Relaxed structures from a DFT study of As on C's site at the extrinsic stacking fault on (111) in SiC (F-43m)

They can include metastable forms and reference structures, such as a clean host or a free molecule. Learned potentials proposed many of the starting structures, and made any amorphous part.

A guest at one site (AsC119Si120, charge +1), relaxed in r2SCAN:
240
Lattice="9.2414 -5.3355 0 0 10.671 0 0 0 25.1666" pbc="T T T"
C 4.621 -2.667 1.88
C 7.702 -2.668 1.88
C 0.001 0 1.879
C 3.081 0 1.88
C 6.161 0 1.88
C 1.541 2.668 1.88
C 4.622 2.668 1.88
C 7.702 2.668 1.88
C 0.001 5.335 1.88
C 3.081 5.336 1.88
C 6.162 5.336 1.88
C 1.54 8.004 1.88
Si 6.161 -3.557 2.503
Si 1.541 -0.889 2.503
Si 4.621 -0.889 2.503
Si 7.702 -0.889 2.503
Si 0.001 1.779 2.503
Si 3.081 1.779 2.503
Si 6.162 1.779 2.503
Si 1.541 4.446 2.503
Si 4.622 4.447 2.503
Si 7.702 4.447 2.503
Si 0.001 7.114 2.503
Si 3.081 7.114 2.503
C 6.161 -3.557 4.39
C 1.541 -0.889 4.39
C 4.621 -0.888 4.389
C 7.701 -0.89 4.389
C 0.001 1.779 4.39
C 3.081 1.779 4.39
C 6.163 1.779 4.389
C 1.541 4.446 4.389
C 4.622 4.447 4.389
C 7.702 4.447 4.39
C 0.001 7.114 4.39
C 3.08 7.115 4.389
Si 7.702 -4.446 5.01
Si 3.081 -1.778 5.01
Si 6.16 -1.777 5.01
Si 1.541 0.89 5.01
Si 4.623 0.891 5.01
Si 7.702 0.888 5.01
Si 0.001 3.557 5.01
Si 3.083 3.558 5.01
Si 6.161 3.557 5.01
Si 1.541 6.223 5.01
Si 4.62 6.226 5.01
Si 0.001 8.893 5.01
C 7.701 -4.446 6.901
C 3.081 -1.778 6.9
C 6.158 -1.777 6.898
C 1.542 0.89 6.901
C 4.624 0.892 6.898
C 7.702 0.886 6.898
C 0.001 3.557 6.9
C 3.085 3.559 6.898
C 6.162 3.557 6.9
C 1.541 6.221 6.898
C 4.618 6.227 6.898
C 0.001 8.892 6.901
Si 4.62 -2.667 7.521
Si 7.697 -2.664 7.513
Si 0.001 0 7.517
Si 3.087 0.003 7.513
Si 6.161 0 7.521
Si 1.546 2.672 7.513
Si 4.622 2.669 7.521
Si 7.701 2.662 7.513
Si 0.001 5.334 7.521
Si 3.081 5.336 7.521
Si 6.156 5.338 7.513
Si 1.541 7.997 7.513
C 4.621 -2.667 9.414
C 7.692 -2.66 9.4
C 0.001 0 9.42
C 3.092 0.005 9.4
C 6.161 0 9.415
C 1.55 2.676 9.4
C 4.622 2.668 9.414
C 7.7 2.656 9.4
C 0.001 5.335 9.414
C 3.081 5.336 9.415
C 6.15 5.34 9.4
C 1.543 7.991 9.4
Si 6.159 -3.556 10.037
Si 1.57 -0.906 9.997
Si 4.625 -0.89 10.041
Si 7.701 -0.885 10.041
Si 0.001 1.812 9.997
Si 3.083 1.78 10.037
Si 6.159 1.776 10.041
Si 4.617 4.446 10.041
Si 7.673 4.43 9.997
Si 1.542 4.45 10.041
Si 0.001 7.112 10.037
Si 3.084 7.111 10.041
C 6.159 -3.555 11.941
C 1.577 -0.91 11.885
C 4.624 -0.889 11.941
C 7.701 -0.887 11.941
C 0.001 1.82 11.885
C 3.084 1.78 11.941
C 6.16 1.777 11.941
C 1.542 4.449 11.941
C 4.619 4.446 11.941
C 7.666 4.426 11.885
C 0.001 7.111 11.941
C 3.082 7.112 11.941
Si 0.001 0 12.226
Si 4.617 -2.665 12.569
Si 7.691 -2.66 12.56
Si 3.093 0.006 12.56
Si 6.161 0 12.563
Si 1.552 2.675 12.56
Si 4.626 2.67 12.569
Si 7.701 2.655 12.56
Si 0.001 5.331 12.569
Si 3.081 5.336 12.563
Si 6.15 5.342 12.56
Si 1.542 7.99 12.56
As 0.001 0 14.427
C 4.613 -2.663 14.464
C 7.669 -2.615 14.462
C 3.143 0.002 14.462
C 6.161 0 14.453
C 7.673 2.613 14.462
C 1.573 2.72 14.462
C 4.629 2.672 14.464
C 0.001 5.327 14.464
C 3.081 5.336 14.453
C 6.1 5.338 14.462
C 1.57 7.949 14.462
Si 3.083 -1.78 15.113
Si 6.134 -1.745 15.101
Si 7.687 0.849 15.101
Si 4.664 0.897 15.101
Si 0.001 3.56 15.113
Si 3.109 3.59 15.101
Si 6.159 3.556 15.113
Si 1.556 6.185 15.101
Si 4.579 6.232 15.101
Si 7.461 -4.307 15.197
Si 1.782 1.029 15.197
Si 0.001 8.614 15.197
C 7.668 -4.426 17.041
C 3.076 -1.776 17.003
C 6.155 -1.773 16.995
C 1.575 0.909 17.041
C 4.629 0.892 16.995
C 7.7 0.881 16.995
C 0.001 3.552 17.003
C 3.087 3.563 16.995
C 6.166 3.56 17.003
C 1.542 6.217 16.995
C 4.613 6.228 16.995
C 0.001 8.854 17.041
Si 4.619 -2.666 17.632
Si 0.001 0 17.617
Si 6.161 0 17.635
Si 4.623 2.669 17.632
Si 0.001 5.333 17.632
Si 3.081 5.336 17.635
Si 7.693 -2.648 17.654
Si 3.102 -0.003 17.654
Si 1.549 2.688 17.654
Si 7.689 2.651 17.654
Si 6.14 5.333 17.654
Si 1.554 7.986 17.654
C 4.622 -2.668 19.513
C 7.7 -2.66 19.524
C 0.001 0 19.5
C 3.088 -0.002 19.524
C 6.161 0 19.515
C 1.542 2.675 19.524
C 4.62 2.667 19.513
C 7.696 2.663 19.524
C 0.001 5.337 19.513
C 3.081 5.336 19.515
C 6.154 5.333 19.524
C 1.546 7.999 19.524
Si 6.16 -3.556 20.15
Si 1.542 -0.89 20.144
Si 0.001 1.781 20.144
Si 3.083 1.78 20.15
Si 7.7 4.446 20.144
Si 0.001 7.112 20.15
Si 4.625 -0.892 20.151
Si 7.702 -0.884 20.151
Si 6.157 1.776 20.151
Si 4.617 4.444 20.151
Si 1.541 4.451 20.151
Si 3.086 7.112 20.151
C 6.161 -3.557 22.028
C 1.54 -0.889 22.024
C 4.623 -0.89 22.029
C 7.702 -0.887 22.029
C 0.001 1.778 22.024
C 3.081 1.779 22.028
C 6.16 1.778 22.029
C 1.541 4.449 22.029
C 4.62 4.445 22.029
C 7.703 4.447 22.024
C 0.001 7.114 22.028
C 3.083 7.113 22.029
Si 7.702 -4.446 22.654
Si 3.081 -1.778 22.655
Si 6.162 -1.778 22.657
Si 1.541 0.889 22.654
Si 4.621 0.889 22.657
Si 7.701 0.89 22.657
Si 0.001 3.558 22.655
Si 3.08 3.557 22.657
Si 6.161 3.557 22.655
Si 1.541 6.226 22.657
Si 4.622 6.224 22.657
Si 0.001 8.893 22.654
C 7.702 -4.446 24.536
C 3.081 -1.778 24.536
C 6.162 -1.778 24.538
C 1.541 0.889 24.536
C 4.621 0.889 24.538
C 7.702 0.89 24.538
C 0.001 3.557 24.536
C 3.081 3.557 24.538
C 6.162 3.558 24.536
C 1.541 6.225 24.538
C 4.622 6.225 24.538
C 0.001 8.893 24.536
Si 4.621 -2.667 25.163
Si 7.702 -2.668 25.163
Si 0.001 0 25.162
Si 3.081 0 25.163
Si 6.162 0 25.163
Si 1.541 2.668 25.163
Si 4.621 2.668 25.163
Si 7.702 2.668 25.163
Si 0.001 5.336 25.163
Si 3.081 5.336 25.163
Si 6.162 5.336 25.163
Si 1.541 8.004 25.163

A guest at one site (AsC119Si120, charge +1), relaxed in r2SCAN:
240
Lattice="9.2414 -5.3355 0 0 10.671 0 0 0 25.1666" pbc="T T T"
C 7.7 -2.668 1.875
C 0.002 0 1.872
C 3.081 -0.001 1.873
C 6.16 0 1.872
C 1.54 2.667 1.873
C 4.622 2.667 1.873
C 7.703 2.668 1.875
C -0.001 5.335 1.875
C 3.081 5.333 1.872
C 6.163 5.335 1.875
C 1.541 8.001 1.875
C 4.621 8.001 1.875
Si 6.161 -3.558 2.498
Si 4.621 -0.891 2.494
Si 7.699 -0.888 2.494
Si 0 1.778 2.494
Si 3.081 1.778 2.493
Si 6.162 1.778 2.494
Si 1.54 4.446 2.494
Si 4.622 4.446 2.494
Si 7.705 4.447 2.494
Si 0 7.113 2.498
Si 3.081 7.11 2.494
Si 1.541 9.78 2.494
C 6.161 -3.558 4.39
C 9.24 -3.556 4.382
C 4.62 -0.892 4.382
C 7.696 -0.886 4.382
C 3.081 1.778 4.381
C 6.163 1.78 4.382
C 1.538 4.446 4.382
C 4.623 4.446 4.382
C 7.707 4.449 4.382
C 0 7.113 4.39
C 3.081 7.106 4.382
C 1.541 9.779 4.382
Si 7.703 -4.445 5.008
Si 6.159 -1.778 5.008
Si 9.234 -1.775 4.995
Si 1.539 0.888 4.996
Si 4.623 0.888 4.996
Si 7.7 0.89 5.008
Si 3.081 3.558 4.997
Si 6.169 3.561 4.995
Si 1.54 6.222 5.008
Si 4.621 6.222 5.008
Si 0.003 8.893 5.008
Si 3.081 8.883 4.995
C 7.705 -4.444 6.902
C 6.157 -1.777 6.902
C 9.225 -1.769 6.879
C 1.539 0.888 6.887
C 4.622 0.888 6.887
C 7.698 0.892 6.902
C 3.081 3.558 6.887
C 6.178 3.566 6.88
C 1.54 6.22 6.902
C 4.622 6.22 6.902
C 0.005 8.894 6.902
C 3.081 8.873 6.879
Si 7.697 -2.665 7.519
Si 0.003 0.001 7.523
Si 3.081 -0.027 7.474
Si 6.159 0.001 7.523
Si 9.236 0.002 7.519
Si 1.517 2.681 7.474
Si 4.644 2.681 7.474
Si 7.706 2.671 7.519
Si 3.081 5.332 7.523
Si 6.167 5.337 7.519
Si 1.541 7.997 7.519
Si 4.62 7.997 7.519
C 7.697 -2.663 9.414
C 0.006 0.003 9.425
C 3.081 -0.037 9.356
C 6.156 0.003 9.425
C 9.235 0.001 9.414
C 1.509 2.686 9.356
C 4.653 2.686 9.356
C 7.706 2.673 9.414
C 3.081 5.329 9.425
C 6.168 5.336 9.414
C 1.543 7.996 9.414
C 4.619 7.996 9.414
Si 3.081 1.778 9.739
Si 6.161 -3.557 10.044
Si 9.231 -3.551 10.04
Si 4.621 -0.901 10.04
Si 6.171 1.784 10.04
Si 1.53 4.452 10.04
Si 4.631 4.452 10.04
Si 0 7.114 10.044
Si 1.541 9.77 10.04
Si 7.697 -0.887 10.05
Si 7.706 4.448 10.05
Si 3.081 7.109 10.05
C 6.161 -3.557 11.943
C 9.18 -3.55 11.949
C 4.645 -0.946 11.949
C 7.692 -0.884 11.95
As 3.081 1.779 11.946
C 6.223 1.786 11.949
C 1.503 4.496 11.949
C 4.658 4.495 11.949
C 7.711 4.452 11.95
C 0 7.114 11.943
C 3.081 7.102 11.95
C 1.516 9.725 11.949
Si 7.659 -2.656 12.583
Si 0.001 0 12.586
Si 6.161 0 12.586
Si 9.21 0.031 12.583
Si 7.745 2.68 12.583
Si 3.081 5.335 12.586
Si 6.193 5.367 12.583
Si 1.53 7.96 12.583
Si 4.632 7.96 12.583
Si 3.081 -0.285 12.686
Si 1.294 2.81 12.686
Si 4.868 2.81 12.687
C 7.693 -2.662 14.472
C 0.003 0.001 14.469
C 3.081 -0.039 14.523
C 6.16 0.001 14.469
C 9.232 0.004 14.472
C 1.507 2.687 14.523
C 4.655 2.687 14.523
C 7.71 2.674 14.472
C 3.081 5.333 14.469
C 6.171 5.339 14.472
C 1.542 7.993 14.472
C 4.62 7.993 14.472
Si 7.704 -4.439 15.113
Si 6.154 -1.78 15.113
Si 9.211 -1.761 15.149
Si 1.531 0.883 15.119
Si 4.631 0.883 15.119
Si 7.699 0.896 15.113
Si 3.081 3.569 15.119
Si 6.192 3.575 15.149
Si 1.536 6.219 15.113
Si 4.626 6.219 15.113
Si 0.008 8.891 15.113
Si 3.081 8.857 15.149
C 7.704 -4.443 16.999
C 6.157 -1.778 16.999
C 9.23 -1.772 17.02
C 1.541 0.889 17.001
C 4.621 0.889 17.001
C 7.699 0.893 16.999
C 3.081 3.556 17.001
C 6.173 3.564 17.02
C 1.539 6.221 16.999
C 4.623 6.221 16.999
C 0.005 8.893 16.999
C 3.081 8.879 17.02
Si 7.695 -2.667 17.638
Si 0.001 0 17.631
Si 3.081 -0.003 17.632
Si 6.161 0 17.631
Si 9.238 0.005 17.638
Si 1.538 2.669 17.632
Si 4.624 2.669 17.632
Si 7.708 2.669 17.638
Si 3.081 5.335 17.631
Si 6.166 5.341 17.638
Si 1.539 7.997 17.638
Si 4.624 7.997 17.638
C 7.699 -2.668 19.514
C 0.001 0 19.51
C 3.081 -0.001 19.51
C 6.161 0 19.51
C 1.54 2.668 19.51
C 4.622 2.668 19.51
C 7.705 2.667 19.515
C 0 5.338 19.514
C 3.081 5.335 19.51
C 6.163 5.338 19.515
C 1.539 8.001 19.514
C 4.623 8.001 19.514
Si 6.162 -3.557 20.146
Si 1.541 -0.89 20.14
Si 4.621 -0.89 20.14
Si 7.701 -0.889 20.141
Si 0 1.778 20.14
Si 3.081 1.778 20.138
Si 6.162 1.778 20.14
Si 1.54 4.446 20.14
Si 4.622 4.446 20.14
Si 7.703 4.446 20.141
Si 0.001 7.114 20.146
Si 3.081 7.113 20.141
C 6.161 -3.558 22.025
C 1.541 -0.89 22.021
C 4.621 -0.89 22.021
C 7.701 -0.889 22.022
C 0.001 1.778 22.021
C 3.081 1.778 22.019
C 6.161 1.778 22.021
C 1.541 4.446 22.021
C 4.621 4.446 22.021
C 7.702 4.446 22.022
C 0.001 7.114 22.025
C 3.081 7.113 22.022
Si 7.702 -4.447 22.649
Si 3.081 -1.779 22.647
Si 6.161 -1.779 22.649
Si 1.541 0.889 22.646
Si 4.621 0.889 22.646
Si 7.701 0.889 22.649
Si 0 3.557 22.647
Si 3.081 3.556 22.646
Si 6.162 3.557 22.647
Si 1.541 6.224 22.649
Si 4.621 6.224 22.649
Si 0.001 8.892 22.649
C 7.702 -4.447 24.531
C 3.081 -1.78 24.531
C 6.161 -1.779 24.531
C 1.541 0.889 24.529
C 4.621 0.889 24.529
C 7.701 0.889 24.531
C 0 3.557 24.531
C 3.081 3.556 24.529
C 6.162 3.557 24.531
C 1.541 6.224 24.531
C 4.621 6.224 24.531
C 0.001 8.892 24.531
Si 4.621 -2.669 25.155
Si 7.701 -2.668 25.155
Si 0.001 0 25.154
Si 3.081 -0.001 25.153
Si 6.161 0 25.154
Si 1.541 2.667 25.154
Si 4.621 2.667 25.154
Si 7.702 2.667 25.155
Si 0 5.335 25.155
Si 3.081 5.334 25.154
Si 6.162 5.335 25.155
Si 1.541 8.002 25.155

A guest at one site (AsC119Si120, charge +1), relaxed in r2SCAN:
240
Lattice="9.2414 -5.3355 0 0 10.671 0 0 0 25.1666" pbc="T T T"
Si 4.622 -2.668 0.003
Si 7.703 -2.669 0.007
Si 0 0 0.004
Si 3.08 0 0.004
Si 6.162 -0.001 0.003
Si 1.54 2.667 0.004
Si 4.619 2.667 0.007
Si 7.7 2.667 0.003
Si 0 5.337 0.003
Si 3.081 5.337 0.003
Si 6.16 5.335 0.003
Si 1.54 8.006 0.007
C 4.621 -2.668 1.884
C 7.702 -2.668 1.887
C 0 0 1.885
C 3.08 0 1.885
C 6.162 0 1.884
C 1.54 2.667 1.885
C 4.62 2.667 1.887
C 7.701 2.667 1.884
C 0 5.336 1.884
C 3.081 5.336 1.884
C 6.161 5.335 1.884
C 1.54 8.004 1.887
Si 6.161 -3.557 2.511
Si 1.54 -0.889 2.512
Si 4.621 -0.889 2.511
Si 7.702 -0.889 2.511
Si 0.001 1.778 2.512
Si 3.08 1.778 2.512
Si 6.161 1.778 2.511
Si 1.54 4.446 2.511
Si 4.621 4.446 2.511
Si 7.701 4.446 2.511
Si 0 7.114 2.511
Si 3.081 7.114 2.511
C 6.161 -3.557 4.394
C 1.541 -0.889 4.396
C 4.621 -0.889 4.394
C 7.701 -0.889 4.394
C 0.001 1.778 4.396
C 3.08 1.778 4.396
C 6.161 1.779 4.394
C 1.541 4.446 4.394
C 4.621 4.446 4.394
C 7.701 4.446 4.394
C 0 7.114 4.394
C 3.081 7.114 4.394
Si 7.701 -4.446 5.018
Si 3.081 -1.779 5.018
Si 6.161 -1.778 5.018
Si 1.541 0.889 5.02
Si 4.621 0.889 5.018
Si 7.701 0.889 5.017
Si 0 3.557 5.018
Si 3.081 3.557 5.018
Si 6.161 3.557 5.018
Si 1.541 6.225 5.018
Si 4.621 6.225 5.017
Si 0 8.892 5.018
C 7.701 -4.446 6.905
C 3.081 -1.779 6.905
C 6.161 -1.778 6.904
C 1.54 0.889 6.906
C 4.622 0.889 6.905
C 7.701 0.889 6.902
C 0 3.557 6.905
C 3.081 3.557 6.905
C 6.162 3.557 6.904
C 1.54 6.224 6.904
C 4.621 6.225 6.902
C 0 8.892 6.905
Si 7.7 -2.667 7.525
Si -0.001 0 7.525
Si 3.082 0 7.525
Si 6.163 0.001 7.525
Si 9.24 0.001 7.525
Si 1.54 2.669 7.525
Si 4.622 2.668 7.525
Si 7.701 2.666 7.525
Si 3.082 5.337 7.525
Si 6.16 5.336 7.525
Si 1.54 8.002 7.525
Si 4.621 8.002 7.525
C 7.7 -2.667 9.414
C 3.083 -0.001 9.413
C 6.165 0 9.413
C 9.239 0.003 9.413
C 1.54 2.671 9.413
C 4.622 2.669 9.414
C 7.7 2.664 9.413
C 3.083 5.338 9.413
C 6.158 5.336 9.413
C 9.239 5.334 9.413
C 1.54 8.001 9.414
C 4.622 8 9.413
Si 6.162 -3.558 10.042
Si 9.239 -3.556 10.032
Si 4.629 -0.894 10.03
Si 7.703 -0.889 10.042
Si 3.083 1.78 10.032
Si 6.16 1.777 10.042
Si 4.619 4.446 10.042
Si 7.693 4.442 10.03
Si 1.54 4.455 10.03
Si -0.001 7.115 10.042
Si 3.081 7.115 10.042
Si 1.54 9.779 10.032
C 9.24 -3.556 11.927
C 4.637 -0.899 11.919
C 7.706 -0.89 11.941
C 3.082 1.779 11.927
C 6.158 1.775 11.941
C 9.24 1.783 11.941
C 4.616 4.445 11.941
C 7.684 4.436 11.919
C 1.54 4.465 11.919
C 3.082 7.118 11.941
C 6.164 7.11 11.941
C 1.54 9.78 11.927
Si 3.104 -0.014 12.51
Si 1.54 2.694 12.51
Si 9.218 5.322 12.51
Si 4.626 -2.67 12.557
Si 7.703 -2.669 12.56
Si 6.166 -0.004 12.557
Si 4.618 2.666 12.56
Si 7.695 2.665 12.557
Si 0.001 5.341 12.557
Si 3.08 5.341 12.557
Si 6.156 5.332 12.557
Si 1.54 8.005 12.56
C 3.112 -0.018 14.393
C 1.54 2.704 14.393
C 9.21 5.317 14.393
C 4.627 -2.669 14.451
C 7.706 -2.671 14.461
C 6.165 -0.006 14.451
C 4.615 2.664 14.461
C 7.694 2.666 14.451
C 0.002 5.342 14.451
C 3.078 5.342 14.451
C 6.156 5.33 14.451
C 1.54 8.009 14.461
Si 1.54 0.889 14.777
Si 3.09 -1.784 15.077
Si 6.165 -1.781 15.088
Si 4.63 0.883 15.077
Si 7.701 0.889 15.082
Si 0 3.568 15.077
Si 3.08 3.568 15.077
Si 6.156 3.554 15.088
Si 9.231 3.551 15.077
Si 1.54 6.229 15.088
Si 4.62 6.224 15.082
Si 7.691 6.218 15.077
C 6.17 -1.784 16.987
C 9.217 -1.722 16.986
As 1.54 0.889 16.983
C 4.682 0.881 16.986
C 7.701 0.889 16.981
C 9.204 3.507 16.986
C 3.104 3.613 16.986
C 6.151 3.551 16.987
C 1.54 6.236 16.987
C 4.62 6.225 16.981
C 7.64 6.217 16.986
C 3.117 8.843 16.986
Si 7.701 -2.668 17.623
Si 6.204 -0.012 17.621
Si 9.23 0.043 17.621
Si 7.669 2.636 17.621
Si 4.62 2.667 17.623
Si 6.118 5.323 17.621
Si 3.091 5.378 17.621
Si 1.54 8.003 17.623
Si 4.652 7.972 17.621
Si 3.326 -0.142 17.725
Si 1.54 2.952 17.725
Si 8.994 5.193 17.725
C 4.63 -2.672 19.51
C 7.703 -2.669 19.506
C 6.169 -0.006 19.51
C 4.618 2.666 19.506
C 7.691 2.663 19.51
C 0.001 5.346 19.51
C 3.079 5.346 19.51
C 6.152 5.329 19.51
C 1.54 8.006 19.506
C 3.114 -0.02 19.563
C 1.54 2.707 19.563
C 9.207 5.316 19.563
Si 7.708 -0.889 20.146
Si 6.157 1.772 20.146
Si 9.237 1.784 20.146
Si 4.613 4.446 20.146
Si 3.084 7.12 20.146
Si 6.164 7.107 20.146
Si 9.231 -3.551 20.154
Si 4.651 -0.907 20.183
Si 3.09 1.784 20.154
Si 7.67 4.428 20.183
Si 1.54 4.482 20.183
Si 1.54 9.77 20.154
C 6.164 -3.56 22.027
C 1.54 -0.89 22.031
C 4.633 -0.897 22.049
C 7.705 -0.891 22.027
C 0 1.779 22.031
C 3.081 1.779 22.031
C 6.158 1.776 22.027
C 4.617 4.445 22.027
C 7.689 4.439 22.049
C 1.54 4.461 22.049
C -0.001 7.118 22.027
C 3.081 7.118 22.027
Si 3.083 -1.779 22.665
Si 6.17 -1.784 22.669
Si 1.54 0.889 22.661
Si 4.622 0.887 22.665
Si 7.701 0.889 22.658
Si 0.001 3.559 22.665
Si 3.08 3.559 22.665
Si 6.151 3.551 22.669
Si 9.239 3.556 22.665
Si 1.54 6.236 22.669
Si 4.621 6.225 22.658
Si 7.699 6.223 22.665
C 7.701 -4.447 24.543
C 3.081 -1.778 24.543
C 6.165 -1.781 24.545
C 1.54 0.889 24.54
C 4.621 0.889 24.543
C 7.701 0.889 24.538
C 0 3.557 24.543
C 3.08 3.557 24.543
C 6.157 3.554 24.545
C 1.54 6.23 24.545
C 4.621 6.225 24.538
C 0 8.893 24.543

A guest at one site (AsC119Si120, charge +1), relaxed in r2SCAN:
240
Lattice="9.2414 -5.3355 0 0 10.671 0 0 0 25.1666" pbc="T T T"
C 4.615 -2.665 1.866
C 7.699 -2.668 1.867
C 0 -0.001 1.867
C 3.082 0.001 1.867
C 6.161 -0.001 1.873
C 1.543 2.667 1.867
C 4.627 2.67 1.866
C 7.702 2.665 1.867
C 0 5.328 1.866
C 3.081 5.335 1.873
C 6.16 5.336 1.867
C 1.54 8 1.867
Si 6.153 -3.553 2.479
Si 1.542 -0.891 2.482
Si 4.62 -0.889 2.492
Si 7.701 -0.892 2.492
Si 0 1.78 2.482
Si 3.088 1.782 2.479
Si 6.163 1.778 2.492
Si 1.541 4.444 2.492
Si 4.622 4.447 2.492
Si 7.7 4.444 2.482
Si 0 7.104 2.479
Si 3.079 7.113 2.492
C 6.145 -3.548 4.364
C 1.542 -0.891 4.374
C 4.619 -0.887 4.386
C 7.7 -0.893 4.386
C 0 1.78 4.374
C 3.097 1.787 4.364
C 6.164 1.778 4.386
C 1.542 4.442 4.386
C 4.623 4.448 4.386
C 7.699 4.444 4.374
C 0 7.094 4.364
C 3.077 7.114 4.386
Si 7.676 -4.433 4.96
Si 3.081 -1.78 5.005
Si 6.157 -1.777 5.004
Si 1.565 0.903 4.96
Si 4.625 0.891 5.004
Si 7.701 0.884 5.004
Si 0 3.557 5.005
Si 3.085 3.558 5.004
Si 6.16 3.556 5.005
Si 1.54 6.219 5.004
Si 4.617 6.226 5.004
Si 0 8.863 4.96
C 7.667 -4.427 6.845
C 1.574 0.908 6.845
C 0 8.853 6.845
C 3.083 -1.781 6.904
C 6.158 -1.779 6.901
C 4.623 0.891 6.901
C 7.702 0.886 6.901
C 0 3.559 6.904
C 3.083 3.557 6.901
C 6.159 3.555 6.904
C 1.539 6.221 6.901
C 4.619 6.226 6.901
Si 0 -0.001 7.211
Si 4.624 -2.671 7.533
Si 7.7 -2.655 7.521
Si 3.092 -0.006 7.521
Si 6.161 -0.001 7.524
Si 1.541 2.68 7.521
Si 4.617 2.665 7.533
Si 7.69 2.66 7.521
Si 0 5.339 7.533
Si 3.081 5.335 7.524
Si 6.149 5.329 7.521
Si 1.551 7.995 7.521
C 4.628 -2.673 9.428
C 7.672 -2.614 9.425
As 0 -0.001 9.405
C 3.142 -0.002 9.425
C 6.161 -0.001 9.415
C 7.669 2.615 9.425
C 1.57 2.721 9.425
C 4.613 2.663 9.428
C 0 5.344 9.428
C 3.08 5.335 9.415
C 6.099 5.333 9.425
C 1.573 7.95 9.425
Si 6.158 -3.556 10.077
Si 4.664 -0.897 10.063
Si 7.686 -0.849 10.063
Si 6.133 1.744 10.063
Si 3.083 1.779 10.077
Si 4.578 4.439 10.063
Si 1.556 4.486 10.063
Si 0 7.111 10.077
Si 3.108 7.08 10.063
Si 1.785 -1.031 10.162
Si 0 2.06 10.162
Si 7.457 4.304 10.162
C 6.166 -3.56 11.967
C 1.575 -0.91 12.006
C 4.629 -0.892 11.958
C 7.699 -0.882 11.958
C 0 1.818 12.006
C 3.076 1.775 11.967
C 6.155 1.772 11.958
C 4.613 4.443 11.958
C 7.667 4.426 12.006
C 1.542 4.454 11.958
C 0 7.119 11.967
C 3.087 7.108 11.958
Si 4.623 -2.67 12.594
Si 7.688 -2.651 12.617
Si 0 -0.001 12.581
Si 3.102 0.002 12.617
Si 6.161 -0.001 12.598
Si 7.693 2.647 12.617
Si 1.554 2.685 12.617
Si 4.619 2.666 12.594
Si 0 5.337 12.594
Si 3.08 5.335 12.598
Si 6.139 5.338 12.617
Si 1.549 7.982 12.617
C 4.62 -2.668 14.475
C 7.696 -2.663 14.486
C 0 -0.001 14.462
C 3.088 0.002 14.486
C 6.161 -0.001 14.477
C 1.546 2.672 14.487
C 4.622 2.668 14.475
C 7.7 2.66 14.486
C 0 5.334 14.475
C 3.081 5.335 14.477
C 6.154 5.337 14.486
C 1.542 7.995 14.486
Si 7.7 -4.446 15.111
Si 3.082 -1.78 15.116
Si 6.156 -1.777 15.119
Si 1.542 0.89 15.111
Si 4.625 0.892 15.119
Si 7.702 0.883 15.119
Si 0 3.558 15.116
Si 3.085 3.559 15.119
Si 6.159 3.555 15.116
Si 1.54 6.219 15.119
Si 4.616 6.227 15.119
Si 0 8.89 15.111
C 7.702 -4.447 16.996
C 3.081 -1.779 17
C 6.159 -1.779 17.001
C 1.54 0.888 16.996
C 4.623 0.89 17.001
C 7.702 0.886 17.001
C 0 3.556 17
C 3.083 3.557 17.001
C 6.161 3.556 17
C 1.54 6.222 17.001
C 4.619 6.226 17.001
C 0 8.893 16.996
Si 4.62 -2.668 17.629
Si 7.701 -2.669 17.625
Si 0 -0.001 17.624
Si 3.081 0 17.625
Si 6.161 -0.001 17.629
Si 1.541 2.667 17.625
Si 4.622 2.668 17.629
Si 7.702 2.666 17.625
Si 0 5.333 17.629
Si 3.081 5.335 17.629
Si 6.161 5.335 17.625
Si 1.54 8.002 17.625
C 4.62 -2.668 19.508
C 7.701 -2.669 19.506
C 0 -0.001 19.504
C 3.081 0 19.506
C 6.161 -0.001 19.508
C 1.541 2.667 19.506
C 4.622 2.667 19.508
C 7.702 2.667 19.506
C 0 5.334 19.508
C 3.081 5.335 19.508
C 6.161 5.335 19.506
C 1.54 8.002 19.506
Si 6.161 -3.558 20.133
Si 1.54 -0.89 20.132
Si 4.621 -0.89 20.134
Si 7.701 -0.891 20.134
Si 0 1.777 20.132
Si 3.081 1.778 20.133
Si 6.162 1.778 20.134
Si 1.541 4.445 20.134
Si 4.621 4.446 20.134
Si 7.702 4.446 20.132
Si 0 7.113 20.133
Si 3.08 7.113 20.134
C 6.161 -3.558 22.016
C 1.54 -0.89 22.015
C 4.621 -0.89 22.016
C 7.701 -0.891 22.016
C 0 1.777 22.015
C 3.081 1.778 22.016
C 6.162 1.778 22.016
C 1.541 4.445 22.016
C 4.621 4.446 22.016
C 7.702 4.446 22.015
C 0 7.113 22.016
C 3.08 7.113 22.016
Si 7.701 -4.447 22.639
Si 3.08 -1.779 22.639
Si 6.161 -1.779 22.64
Si 1.541 0.888 22.639
Si 4.622 0.889 22.64
Si 7.701 0.888 22.64
Si 0 3.555 22.639
Si 3.081 3.556 22.64
Si 6.162 3.557 22.639
Si 1.541 6.223 22.64
Si 4.62 6.224 22.64
Si 0 8.892 22.639
C 7.701 -4.447 24.525
C 3.079 -1.779 24.524
C 6.16 -1.779 24.526
C 1.541 0.889 24.525
C 4.622 0.889 24.526
C 7.702 0.887 24.526
C 0 3.554 24.524
C 3.082 3.557 24.526
C 6.163 3.557 24.524
C 1.54 6.223 24.526
C 4.62 6.225 24.526
C 0 8.891 24.525
Si 4.618 -2.667 25.146
Si 7.701 -2.668 25.145
Si 0 -0.001 25.145
Si 3.081 -0.001 25.145
Si 6.161 -0.001 25.149
Si 1.541 2.667 25.145
Si 4.624 2.668 25.146
Si 7.701 2.666 25.145
Si 0 5.331 25.146
Si 3.081 5.335 25.149
Si 6.161 5.335 25.145
Si 1.541 8.002 25.145
